Relaxed structures from a DFT study of an O vacancy near the interface of Hf0.5Zr0.5O2/SiO2 on Si(001)

They can include metastable forms and reference structures, such as a clean host or a free molecule. Learned potentials proposed many of the starting structures, and made any amorphous part.

A periodic cell (H4Hf17O129Si122Zr16, charge -1, net moment 1 μB), relaxed in r2SCAN:
288
Lattice="10.8885 0 0 0 10.8885 0 1.0861 -0.355 38.0228" pbc="T T T"
O 2.855 2.749 0.156
O 8.319 8.128 0.202
Si 4.034 3.874 0.294
Si 9.462 9.285 0.264
Si 1.592 1.751 0.425
Si 2.011 7.071 0.379
Si 4.112 9.412 0.433
Si 7.199 6.987 0.492
Si 7.508 1.809 0.568
Si 9.181 3.589 0.609
Si 0.243 8.162 1.544
Si 2.827 0.071 1.624
Si 8.484 0.034 1.718
Si 5.675 2.795 1.658
Si 3.028 5.48 1.726
Si 8.305 5.398 1.796
Si 5.637 8.209 1.752
Si 0.1 2.778 1.863
Si 4.273 1.394 2.985
Si 9.784 6.806 2.999
Si 1.53 9.544 3.005
Si 1.561 4.172 3.078
Si 4.343 6.817 3.136
Si 7.038 9.586 3.055
Si 9.783 1.306 3.202
Si 6.927 4.116 3.164
Si 5.629 0.038 4.39
Si 8.347 2.717 4.446
Si 2.928 2.751 4.384
Si 0.211 5.502 4.446
Si 2.911 8.201 4.392
Si 8.405 8.176 4.375
Si 0.256 -0.042 4.5
Si 5.644 5.478 4.54
Si 1.606 1.381 5.796
Si 6.981 1.373 5.79
Si 4.251 4.091 5.811
Si 9.732 4.1 5.782
Si 7.058 6.845 5.812
Si 1.567 6.855 5.79
Si 9.736 9.505 5.804
Si 4.284 9.552 5.771
Si 8.36 0.003 7.119
Si 0.212 2.735 7.137
Si 5.634 2.736 7.145
Si 2.907 5.479 7.14
Si 5.66 8.198 7.143
Si 2.949 0.025 7.166
Si 8.391 5.456 7.169
Si 0.204 8.165 7.171
Si 4.312 1.385 8.533
Si 9.714 1.366 8.483
Si 1.559 4.12 8.499
Si 6.997 4.088 8.506
Si 4.292 6.815 8.499
Si 9.742 6.812 8.546
Si 1.569 9.534 8.508
Si 7.026 9.551 8.511
Si 11.052 -0.017 9.835
Si 2.951 2.788 9.843
Si 5.691 0.027 9.875
Si 8.344 2.71 9.857
Si 5.644 5.449 9.868
Si 11.094 5.444 9.892
Si 2.948 8.183 9.863
Si 8.364 8.179 9.884
Si 1.558 1.383 11.082
Si 9.68 4.084 11.206
Si 1.582 6.821 11.225
Si 6.987 6.815 11.232
Si 4.352 9.535 11.206
Si 7.025 1.36 11.295
Si 4.314 4.106 11.281
Si 9.702 9.538 11.275
Si 2.963 0.085 12.405
Si 11.054 2.653 12.443
Si 2.96 5.513 12.613
Si 8.333 5.457 12.586
Si 5.677 8.179 12.639
Si 11.104 8.172 12.586
Si 8.325 -0.04 12.705
Si 5.674 2.729 12.666
Si 1.524 4.038 13.721
Si 1.666 9.605 13.751
Si 4.275 1.309 13.937
Si 9.779 1.321 13.943
Si 9.727 6.811 13.943
Si 7.009 4.115 14.047
Si 4.252 6.913 14.057
Si 6.998 9.479 14.165
Si 2.62 2.513 15.074
Si 10.932 5.178 15.084
Si 0.555 0.177 15.173
Si 8.721 2.959 15.213
Si 3.276 8.767 15.225
Si 5.088 10.397 15.248
Si 5.843 5.759 15.331
Si 8.236 7.842 15.472
O 1.563 1.386 15.617
O 9.84 4.078 15.692
O 7.052 6.763 15.779
H 0.837 5.81 16.161
O 3.057 3.323 16.413
O 8.171 2.182 16.542
H 5.36 -0.058 16.648
O 11.198 10.237 16.572
O 5.103 5.405 16.74
O 2.484 8.635 16.687
O 8.908 8.101 16.956
Si 1.284 9.349 17.543
O 6.472 3.555 17.907
Si 7.852 2.716 18.042
Si 2.578 3.373 17.961
O 10.017 5.91 17.979
O 1.057 3.978 18.062
Si 5.302 4.646 18.146
Si 9.78 7.501 18.2
O 11.225 8.232 18.226
O 9.222 3.472 18.514
O 2.646 1.888 18.566
O 3.815 4.195 18.647
Si 10.497 4.499 18.646
O 1.973 10.247 18.695
O 7.443 1.514 19.014
O 5.918 5.575 19.318
Si 2.064 0.744 19.535
O 9.004 7.739 19.628
O 11.449 1.232 19.922
O 6.642 10.088 20.014
O 10.743 4.76 20.21
Si 7.522 0.549 20.302
O 9.118 0.237 20.459
Si 6.384 5.2 20.83
O 2.951 0.578 20.866
Si 10.38 1.004 21.091
O 7.836 4.546 21.062
Si 9.223 7.999 21.225
Hf 6.006 8.805 21.357
O 5.311 4.147 21.478
O 6.387 6.671 21.528
O 10.426 8.942 21.541
O 7.091 1.216 21.697
O 3.29 5.736 21.721
Zr 9.73 4.453 21.831
O 10.035 2.399 21.906
O 4.145 8.227 21.87
O 9.356 6.596 22.082
O 7.894 8.591 22.051
O 2.862 3.137 22.189
Si 3.919 4.342 22.249
O 1.566 7.652 22.201
O 11.017 0.262 22.387
Si 3.046 7.17 22.41
O 5.436 10.258 22.635
Hf 3.155 1.03 22.784
O 11.318 4.779 23.149
Zr 0.704 9.207 23.149
O 2.595 9.963 23.302
Zr 7.611 6.65 23.371
Hf 6.604 0.849 23.603
O 4.881 1.908 23.556
O 1.609 1.792 23.768
O 3.876 4.549 23.913
O 8.877 4.865 23.937
O 6.475 5.028 23.878
Hf 10.441 1.523 24.011
O 8.441 1.959 24.043
O 3.38 7.183 24.072
O 5.899 7.632 24.071
Hf 1.854 3.81 24.202
Zr 4.449 9.208 24.198
Zr 10.463 6.006 24.749
O 11.489 7.834 24.723
O 8.78 7.45 24.82
O 10.608 10.605 24.822
Hf 5.047 5.949 25.041
O 6.275 10.159 24.98
O 3.754 0.305 25.136
Zr 7.521 3.618 25.074
O 11.001 3.067 25.298
O 6.543 1.774 25.507
O 1.425 5.47 25.46
Zr 4.528 2.252 25.73
O 2.679 3.032 25.954
O 5.595 4.08 26.032
Hf 2.139 7.31 26.085
O 3.673 8.728 26.057
O 6.718 6.351 26.377
O 3.764 6.043 26.565
O 9.863 5.973 26.649
O 8.572 9.658 26.723
Hf 8.403 7.543 26.842
Hf 10.508 10.41 26.872
Zr 6.714 10.56 26.919
O 1.489 0.767 26.968
O 8.013 3.773 26.97
O 1.284 9.124 26.962
Zr 3.097 10.456 26.998
O 9.946 1.45 27.11
Hf 0.95 2.698 27.212
O 4.687 1.069 27.418
Zr 6.522 4.979 27.957
O 1.882 6.851 28.111
O 10.04 7.89 28.117
O 7.275 1.161 28.23
O 10.407 3.903 28.271
Hf 8.871 2.498 28.437
O 2.244 3.779 28.398
O 4.906 3.801 28.585
Zr 3.402 5.48 28.569
O 8.103 6.157 28.608
Hf 10.034 5.845 28.835
O 5.232 6.524 28.871
O 2.812 9.709 28.994
O 10.613 10.328 28.958
Zr 0.868 8.519 29.076
Zr 5.604 1.927 29.253
Hf 5.739 8.452 29.378
O 0.91 1.878 29.455
O 7.304 3.484 29.467
O 5.425 10.601 29.755
O 3.719 1.563 29.977
O 11.117 6.931 30.234
O 9.244 1.886 30.346
Hf 2.339 2.995 30.286
O 7.36 8.306 30.361
O 2.892 5.138 30.459
Hf 3.619 10.436 30.621
Zr 10.882 0.502 30.675
O 9.566 4.694 30.819
O 4.455 8.561 30.975
O 0.912 9.387 31
O 5.843 2.556 31.338
Zr 7.923 3.267 31.471
O 1.971 0.891 31.707
O 1.049 3.718 31.754
Si 7.701 8.469 31.933
Si 10.577 4.539 32.057
O 7.097 4.986 32.147
O 3.496 3.406 32.163
O 9.164 7.91 32.208
Hf 11.154 7.891 32.221
O 2.405 7.255 32.333
O 9.883 0.151 32.41
O 7.461 10.008 32.355
Si 4.833 2.641 32.608
Zr 2.515 5.217 32.554
O 7.796 1.749 32.742
O 11.214 5.849 32.745
O 6.522 7.643 32.784
O 3.226 9.878 32.804
Si 8.394 0.282 33.014
O 4.272 1.16 33.006
O 4.751 5.996 33.029
Hf 4.074 7.997 33.007
Si 2.76 0.513 33.096
O 9.763 3.624 33.164
Si 6.398 6.003 33.152
O 5.435 3.365 33.946
O 11.186 8.754 34.015
O 1.931 0.812 34.417
O 2.454 5.252 34.522
O 8.218 0.081 34.636
O 7.195 5.903 34.577
Si 9.979 3.466 34.817
O 3.439 7.672 34.892
O 11.508 2.92 35.169
O 9.273 7.494 35.336
O 8.797 2.522 35.351
O 3.481 2.586 35.435
O 9.624 4.934 35.385
Si 10.764 8.176 35.448
Si 1.954 1.992 35.537
Si 5.108 2.843 35.467
Si 2.47 6.519 35.526
Si 7.799 1.268 35.648
O 6.191 1.614 35.625
Si 8.485 6.096 35.555
O 11.848 7.036 35.829
O 5.437 3.846 36.716
O 10.804 9.26 36.694
O 1.862 1.301 37.004
O 2.893 5.936 36.99
O 8.148 0.803 37.149
O 7.854 6.034 37.055
H 5.85 9.629 37.247
H 10.762 3.659 37.308
O 4.114 7.924 37.981

A periodic cell (H4Hf17O129Si122Zr16, charge +2), relaxed in r2SCAN:
288
Lattice="10.8885 0 0 0 10.8885 0 1.0861 -0.355 38.0228" pbc="T T T"
O 2.848 2.756 0.08
O 8.31 8.118 0.148
Si 4.024 3.883 0.275
Si 9.44 9.286 0.289
Si 1.596 1.758 0.412
Si 1.988 7.07 0.427
Si 4.087 9.395 0.398
Si 7.188 6.986 0.489
Si 7.5 1.817 0.592
Si 9.172 3.594 0.594
Si 2.825 0.072 1.595
Si 5.661 2.811 1.647
Si 0.226 8.177 1.562
Si 8.473 0.039 1.729
Si 3.031 5.479 1.732
Si 5.625 8.218 1.726
Si 0.101 2.791 1.837
Si 8.305 5.406 1.782
Si 4.262 1.402 2.964
Si 9.771 6.814 2.998
Si 1.528 9.565 2.995
Si 7.02 9.59 3.045
Si 6.922 4.131 3.147
Si 1.553 4.178 3.068
Si 4.347 6.829 3.126
Si 9.788 1.322 3.186
Si 5.621 0.054 4.373
Si 8.348 2.734 4.425
Si 2.923 2.76 4.368
Si 0.21 5.515 4.434
Si 2.912 8.217 4.374
Si 8.394 8.189 4.365
Si 0.259 -0.021 4.489
Si 5.649 5.493 4.529
Si 1.606 1.4 5.784
Si 6.979 1.392 5.764
Si 4.249 4.106 5.787
Si 9.729 4.118 5.764
Si 1.566 6.875 5.768
Si 7.056 6.862 5.802
Si 9.732 9.526 5.781
Si 4.281 9.571 5.753
Si 8.361 0.029 7.095
Si 0.212 2.759 7.119
Si 5.635 2.756 7.123
Si 2.911 5.502 7.115
Si 0.205 8.19 7.148
Si 5.659 8.221 7.126
Si 2.95 0.045 7.151
Si 8.394 5.477 7.155
Si 4.317 1.405 8.512
Si 9.715 1.391 8.459
Si 1.563 4.148 8.47
Si 6.994 4.112 8.481
Si 4.291 6.839 8.477
Si 9.746 6.84 8.523
Si 1.569 9.557 8.487
Si 7.029 9.579 8.483
Si 11.055 0.011 9.812
Si 8.344 2.738 9.831
Si 2.957 2.819 9.813
Si 5.648 5.48 9.844
Si 2.951 8.209 9.845
Si 5.697 0.047 9.854
Si 11.108 5.478 9.864
Si 8.369 8.215 9.857
Si 1.565 1.415 11.046
Si 9.685 4.124 11.161
Si 1.588 6.852 11.209
Si 6.988 6.859 11.199
Si 4.362 9.555 11.188
Si 7.029 1.385 11.265
Si 4.314 4.139 11.251
Si 9.706 9.571 11.25
Si 2.979 0.124 12.368
Si 11.054 2.693 12.394
Si 8.356 5.518 12.536
Si 5.679 2.762 12.623
Si 2.97 5.546 12.596
Si 5.683 8.197 12.637
Si 11.11 8.21 12.563
Si 8.329 -0.008 12.681
Si 1.514 4.076 13.677
Si 1.685 9.643 13.708
Si 4.286 1.349 13.903
Si 9.787 1.369 13.896
Si 9.73 6.862 13.929
Si 7.031 4.168 13.959
Si 4.263 6.92 14.07
Si 7.006 9.517 14.149
Si 2.615 2.549 15.011
Si 0.564 0.226 15.107
Si 8.729 3.033 15.129
Si 10.936 5.221 15.051
Si 3.299 8.811 15.181
Si 5.099 10.443 15.219
Si 5.886 5.752 15.309
Si 8.227 7.881 15.465
O 1.573 1.422 15.603
O 9.842 4.127 15.684
O 7.054 6.793 15.784
H 0.825 5.849 16.145
O 3.058 3.416 16.329
O 8.097 2.289 16.449
O 11.159 10.252 16.488
H 5.353 -0.019 16.629
O 5.265 5.258 16.742
O 2.512 8.711 16.659
O 8.87 8.125 16.988
Si 1.254 9.372 17.442
Si 2.573 3.435 17.859
Si 7.899 2.673 17.988
O 1.066 4.053 18.018
O 9.978 5.931 18.036
O 11.254 8.216 18.142
O 6.45 3.379 18.17
Si 5.334 4.555 18.17
Si 9.799 7.532 18.174
O 2.563 1.921 18.402
O 9.233 3.473 18.483
O 3.812 4.177 18.631
Si 10.496 4.502 18.592
O 1.818 10.29 18.654
O 7.766 1.326 18.858
Si 1.976 0.817 19.379
O 5.91 5.525 19.355
O 9.15 7.822 19.681
O 11.409 1.384 19.918
O 6.746 10.075 20.015
Si 7.642 0.525 20.223
O 10.748 4.666 20.195
O 9.18 0.204 20.71
O 2.94 0.647 20.669
Si 6.382 5.157 20.849
O 7.849 4.542 21.129
Si 10.471 1.038 21.162
Si 9.317 8.017 21.271
Hf 6.035 8.738 21.257
O 7.053 1.371 21.491
O 5.344 4.104 21.571
O 6.372 6.631 21.56
O 4.158 8.252 21.667
Zr 9.75 4.455 21.797
O 10.416 9.007 21.809
O 3.376 5.779 21.875
O 7.919 8.514 22.031
O 10.022 2.343 22.12
O 9.461 6.589 22.113
O 2.817 3.228 22.213
O 11.411 0.36 22.339
Si 3.959 4.357 22.328
O 1.64 7.674 22.304
Si 3.156 7.267 22.436
Hf 2.949 1.08 22.555
O 5.696 10.094 22.684
O 11.323 4.781 23.164
Zr 0.862 9.261 23.228
Hf 6.589 0.888 23.309
Zr 7.633 6.741 23.324
O 2.823 10.041 23.351
O 4.696 1.644 23.454
O 1.707 1.847 23.915
O 8.874 4.864 23.949
O 6.443 5.195 23.936
O 3.955 4.483 24.015
Hf 10.576 1.479 24.08
O 3.505 7.337 24.122
Hf 1.879 3.865 24.225
O 6.004 7.762 24.196
O 8.548 1.031 24.267
Zr 4.574 9.407 24.407
Zr 10.554 6.079 24.642
O 8.871 7.461 24.77
O 11.574 7.909 24.82
O 10.93 10.568 24.854
O 6.569 2.142 25.082
Hf 5.073 6.107 25.12
O 6.335 10.428 25.121
Zr 7.484 3.926 25.164
O 11.004 3.036 25.351
O 1.472 5.54 25.434
O 3.82 0.275 25.451
Zr 4.469 2.28 25.608
O 2.693 3.109 25.993
Zr 7.764 0.399 26.162
O 5.645 4.254 26.179
Hf 2.222 7.364 26.166
O 3.904 8.762 26.314
O 6.731 6.553 26.513
O 9.901 5.944 26.567
O 3.77 6.077 26.628
O 8.743 9.596 26.649
Hf 8.581 7.473 26.765
Hf 10.769 10.332 26.908
O 9.744 1.294 26.971
O 8.055 3.863 27.031
O 1.553 0.75 27.11
O 1.486 9.111 27.089
Hf 1.042 2.681 27.243
Zr 3.338 10.518 27.313
O 4.535 1.496 27.449
O 7.222 1.273 27.945
Zr 6.565 5.049 28.041
O 10.117 7.846 28.094
O 10.458 3.844 28.225
O 1.836 6.784 28.154
O 2.324 3.675 28.444
Hf 8.917 2.495 28.46
Zr 3.352 5.435 28.619
O 8.181 6.199 28.628
O 4.949 3.913 28.719
Hf 10.101 5.791 28.855
O 5.188 6.509 28.936
O 4.978 10.148 28.916
O 10.576 10.295 28.951
Zr 5.616 2.09 29.117
Zr 11.705 8.47 29.196
O 2.486 9.803 29.269
O 7.352 3.474 29.442
O 0.879 1.855 29.49
Hf 5.642 8.349 29.509
O 3.846 1.463 29.997
O 9.17 1.778 30.307
O 11.102 6.838 30.268
O 7.363 8.421 30.327
Hf 2.355 2.898 30.353
O 2.834 5.077 30.481
Zr 10.843 0.439 30.713
Hf 3.588 10.436 30.677
O 9.615 4.594 30.771
O 4.565 8.64 31.074
O 11.562 9.322 31.099
O 5.863 2.501 31.282
Zr 7.917 3.231 31.52
O 1.999 0.836 31.665
O 1.066 3.61 31.796
Si 7.695 8.455 31.932
O 3.529 3.345 32.146
Si 10.592 4.448 32.052
O 7.058 4.961 32.096
O 9.122 7.816 32.193
O 2.413 7.212 32.35
Hf 11.098 7.805 32.336
O 7.481 9.992 32.362
O 9.875 0.212 32.456
Si 4.87 2.568 32.585
Zr 2.533 5.153 32.616
O 11.23 5.753 32.744
O 6.504 7.607 32.727
O 7.741 1.716 32.75
O 3.153 9.822 32.786
O 4.287 1.064 32.917
Si 8.38 0.272 33.067
Si 2.75 0.474 33.108
O 9.71 3.571 33.128
O 4.733 5.976 33.052
Si 6.392 5.974 33.141
Hf 4.019 7.95 33.157
O 5.453 3.298 33.911
O 11.14 8.744 34.047
O 1.905 0.805 34.389
O 7.183 5.878 34.548
O 2.434 5.235 34.552
O 8.187 0.055 34.664
Si 9.946 3.437 34.817
O 3.371 7.637 34.962
O 11.488 2.906 35.11
O 8.756 2.498 35.322
O 3.465 2.573 35.348
O 9.599 4.924 35.322
O 9.226 7.486 35.305
Si 1.937 1.99 35.527
Si 5.095 2.821 35.465
Si 10.707 8.171 35.496
O 6.16 1.579 35.619
Si 8.461 6.079 35.558
Si 2.393 6.47 35.609
Si 7.769 1.246 35.687
O 11.771 6.992 35.814
O 5.422 3.854 36.673
O 10.791 9.264 36.702
O 1.857 1.3 36.975
O 2.815 5.897 37.047
O 7.839 6.01 37.044
O 8.137 0.796 37.169
H 5.807 9.594 37.19
H 10.714 3.641 37.266
O 4.086 7.9 37.946

A periodic cell (H4Hf17O129Si122Zr16, charge +1, net moment 1 μB), relaxed in r2SCAN:
288
Lattice="10.8885 0 0 0 10.8885 0 1.0861 -0.355 38.0228" pbc="T T T"
O 2.855 2.756 0.102
O 8.319 8.127 0.164
Si 4.036 3.879 0.264
Si 9.458 9.287 0.269
Si 1.606 1.749 0.409
Si 2.017 7.081 0.391
Si 4.112 9.417 0.403
Si 7.205 6.984 0.48
Si 7.514 1.819 0.596
Si 9.186 3.597 0.594
Si 0.246 8.175 1.54
Si 2.841 0.079 1.605
Si 5.673 2.816 1.647
Si 8.494 0.04 1.724
Si 3.045 5.487 1.714
Si 5.641 8.219 1.723
Si 0.113 2.79 1.835
Si 8.32 5.41 1.783
Si 4.275 1.411 2.969
Si 9.788 6.823 2.99
Si 1.538 9.564 2.988
Si 7.035 9.595 3.039
Si 6.933 4.138 3.147
Si 1.567 4.186 3.057
Si 4.355 6.834 3.118
Si 9.799 1.326 3.186
Si 5.635 0.059 4.372
Si 8.357 2.74 4.425
Si 2.933 2.772 4.367
Si 0.222 5.521 4.428
Si 2.921 8.222 4.371
Si 8.409 8.197 4.361
Si 0.27 -0.017 4.486
Si 5.657 5.502 4.526
Si 1.614 1.409 5.781
Si 6.987 1.399 5.766
Si 4.256 4.118 5.788
Si 9.737 4.127 5.761
Si 1.574 6.882 5.767
Si 7.064 6.872 5.798
Si 9.741 9.535 5.781
Si 4.289 9.578 5.751
Si 8.369 0.038 7.097
Si 2.958 0.055 7.149
Si 0.218 2.767 7.118
Si 5.641 2.766 7.123
Si 2.918 5.513 7.118
Si 0.212 8.198 7.149
Si 5.666 8.23 7.125
Si 8.4 5.487 7.153
Si 4.32 1.417 8.512
Si 9.719 1.404 8.462
Si 6.999 4.123 8.483
Si 1.566 4.159 8.472
Si 4.296 6.852 8.48
Si 9.749 6.851 8.524
Si 1.574 9.569 8.488
Si 7.033 9.591 8.485
Si 11.059 0.023 9.815
Si 2.959 2.831 9.815
Si 8.347 2.751 9.836
Si 5.652 5.492 9.848
Si 2.954 8.223 9.848
Si 5.7 0.061 9.855
Si 11.108 5.49 9.866
Si 8.371 8.226 9.86
Si 1.566 1.43 11.051
Si 9.683 4.14 11.168
Si 1.588 6.866 11.211
Si 6.989 6.872 11.206
Si 4.362 9.573 11.192
Si 7.027 1.4 11.27
Si 4.315 4.153 11.256
Si 9.706 9.584 11.253
Si 2.979 0.142 12.376
Si 11.054 2.709 12.399
Si 8.353 5.532 12.548
Si 5.676 2.776 12.632
Si 2.969 5.561 12.6
Si 5.681 8.215 12.641
Si 11.109 8.224 12.566
Si 8.327 0.006 12.684
Si 1.512 4.093 13.684
Si 1.679 9.662 13.711
Si 4.28 1.369 13.918
Si 9.78 1.387 13.897
Si 9.729 6.882 13.937
Si 7.02 4.185 13.973
Si 4.256 6.944 14.072
Si 7.002 9.533 14.157
Si 2.607 2.57 15.03
Si 0.553 0.242 15.11
Si 8.72 3.045 15.139
Si 10.932 5.239 15.059
Si 3.284 8.83 15.194
Si 5.093 10.458 15.229
Si 5.871 5.777 15.318
Si 8.227 7.9 15.479
O 1.565 1.435 15.604
O 9.835 4.144 15.673
O 7.052 6.809 15.776
H 0.819 5.864 16.155
O 3.032 3.442 16.345
O 8.101 2.295 16.454
O 11.14 10.263 16.481
H 5.354 -0.004 16.635
O 5.229 5.316 16.747
O 2.489 8.73 16.663
O 8.86 8.142 16.997
Si 1.234 9.399 17.455
Si 2.559 3.468 17.885
Si 7.884 2.705 17.992
O 1.054 4.092 18.043
O 6.442 3.434 18.119
O 9.973 5.959 18.055
Si 5.325 4.605 18.178
Si 9.777 7.558 18.206
O 11.231 8.251 18.158
O 2.552 1.955 18.422
O 9.225 3.5 18.47
O 3.805 4.216 18.635
Si 10.481 4.53 18.63
O 1.804 10.335 18.642
O 7.715 1.369 18.864
Si 1.962 0.849 19.403
O 5.913 5.566 19.355
O 9.11 7.853 19.693
O 11.396 1.415 19.929
O 6.731 10.095 19.995
Si 7.618 0.547 20.224
O 10.714 4.681 20.228
O 9.166 0.233 20.673
O 2.93 0.659 20.679
Si 6.366 5.19 20.863
O 7.821 4.537 21.109
Si 10.445 1.065 21.169
Si 9.266 8.036 21.295
Hf 6.016 8.771 21.257
O 7.034 1.375 21.498
O 5.294 4.133 21.524
O 6.37 6.664 21.571
O 4.142 8.256 21.592
Zr 9.703 4.486 21.839
O 3.327 5.801 21.807
O 10.379 9.015 21.814
O 9.988 2.364 22.127
O 9.389 6.603 22.111
O 7.884 8.553 22.064
O 2.783 3.236 22.176
O 1.629 7.717 22.243
O 11.364 0.361 22.336
Si 3.904 4.382 22.275
Si 3.138 7.29 22.386
Hf 2.952 1.091 22.575
O 5.664 10.101 22.698
O 11.274 4.822 23.194
Zr 0.845 9.26 23.222
Hf 6.598 0.899 23.333
O 2.808 10.046 23.332
Zr 7.592 6.783 23.392
O 4.691 1.673 23.471
O 6.376 5.184 23.842
O 1.671 1.865 23.878
O 3.884 4.529 23.96
O 8.825 4.918 23.977
Hf 10.544 1.465 24.086
O 3.495 7.344 24.068
O 8.55 0.909 24.242
Hf 1.835 3.877 24.216
O 5.983 7.762 24.302
Zr 4.541 9.432 24.441
Zr 10.499 6.088 24.732
O 8.856 7.504 24.814
O 11.576 7.89 24.798
O 10.992 10.58 24.855
O 6.638 2.197 25.055
Hf 5.011 6.051 25.063
O 6.291 10.472 25.126
Zr 7.429 4.064 25.243
O 10.979 3.041 25.338
O 3.782 0.266 25.444
O 1.442 5.528 25.483
Zr 4.492 2.315 25.6
O 2.68 3.094 25.957
Zr 7.745 0.384 26.179
O 5.494 4.16 26.154
Hf 2.204 7.367 26.174
O 6.907 6.138 26.307
O 3.861 8.771 26.323
O 9.825 5.925 26.625
O 3.776 6.106 26.618
O 8.815 9.631 26.575
Hf 8.472 7.546 26.828
Hf 10.774 10.353 26.899
O 9.753 1.309 26.956
O 1.567 0.765 27.128
O 7.994 3.747 27.101
O 1.441 9.091 27.087
Hf 1.031 2.693 27.224
Zr 3.341 10.542 27.317
O 4.564 1.485 27.426
O 7.247 1.204 27.997
Zr 6.569 4.989 28.092
O 10.052 7.832 28.11
O 10.443 3.828 28.227
O 1.84 6.781 28.159
O 2.323 3.678 28.421
Hf 8.927 2.45 28.486
Zr 3.368 5.436 28.612
O 8.121 6.157 28.697
O 4.945 3.873 28.761
Hf 10.049 5.775 28.839
O 5.219 6.503 28.887
O 4.997 10.204 28.945
O 10.576 10.295 28.95
Zr 5.62 2.025 29.125
Zr 11.681 8.452 29.178
O 2.489 9.757 29.247
Hf 5.807 8.361 29.335
O 0.869 1.854 29.495
O 7.349 3.417 29.483
O 3.835 1.441 29.99
O 9.177 1.744 30.35
Hf 2.369 2.878 30.325
O 11.073 6.817 30.259
O 7.397 8.385 30.382
O 2.848 5.058 30.468
Hf 3.642 10.36 30.629
Zr 10.86 0.418 30.72
O 9.613 4.549 30.787
O 4.633 8.599 30.983
O 11.549 9.29 31.085
O 5.88 2.435 31.301
Zr 7.929 3.179 31.534
O 2.001 0.797 31.659
O 1.088 3.585 31.791
Si 10.608 4.412 32.049
Si 7.696 8.419 31.976
O 3.545 3.318 32.131
O 7.086 4.919 32.115
O 2.434 7.174 32.296
O 9.118 7.773 32.262
Hf 11.1 7.765 32.308
O 7.484 9.951 32.425
O 9.89 0.168 32.471
Si 4.873 2.53 32.583
Zr 2.551 5.127 32.593
O 11.242 5.721 32.742
O 7.761 1.681 32.799
O 6.493 7.571 32.764
O 3.19 9.78 32.752
O 4.292 1.039 32.942
O 4.748 5.912 33.029
Hf 4.079 7.915 33.036
Si 8.404 0.235 33.091
Si 2.764 0.424 33.08
O 9.745 3.531 33.143
Si 6.402 5.927 33.149
O 5.461 3.268 33.91
O 11.173 8.714 34.027
O 1.937 0.754 34.383
O 2.456 5.218 34.539
O 7.21 5.842 34.556
O 8.234 0.027 34.699
Si 9.977 3.406 34.818
O 3.438 7.625 34.882
O 11.512 2.861 35.125
O 9.636 4.894 35.335
O 9.273 7.452 35.321
O 3.485 2.534 35.367
O 8.786 2.481 35.353
Si 1.961 1.939 35.515
Si 5.113 2.792 35.455
Si 10.752 8.151 35.476
O 6.186 1.559 35.629
Si 8.495 6.05 35.55
Si 2.462 6.482 35.555
Si 7.795 1.228 35.692
O 11.843 7.006 35.821
O 5.436 3.829 36.668
O 10.808 9.252 36.687
O 1.879 1.262 36.977
O 2.895 5.919 37.006
O 7.871 5.995 37.044
O 8.143 0.787 37.188
H 5.839 9.628 37.208
H 10.742 3.649 37.275
O 4.106 7.932 37.949
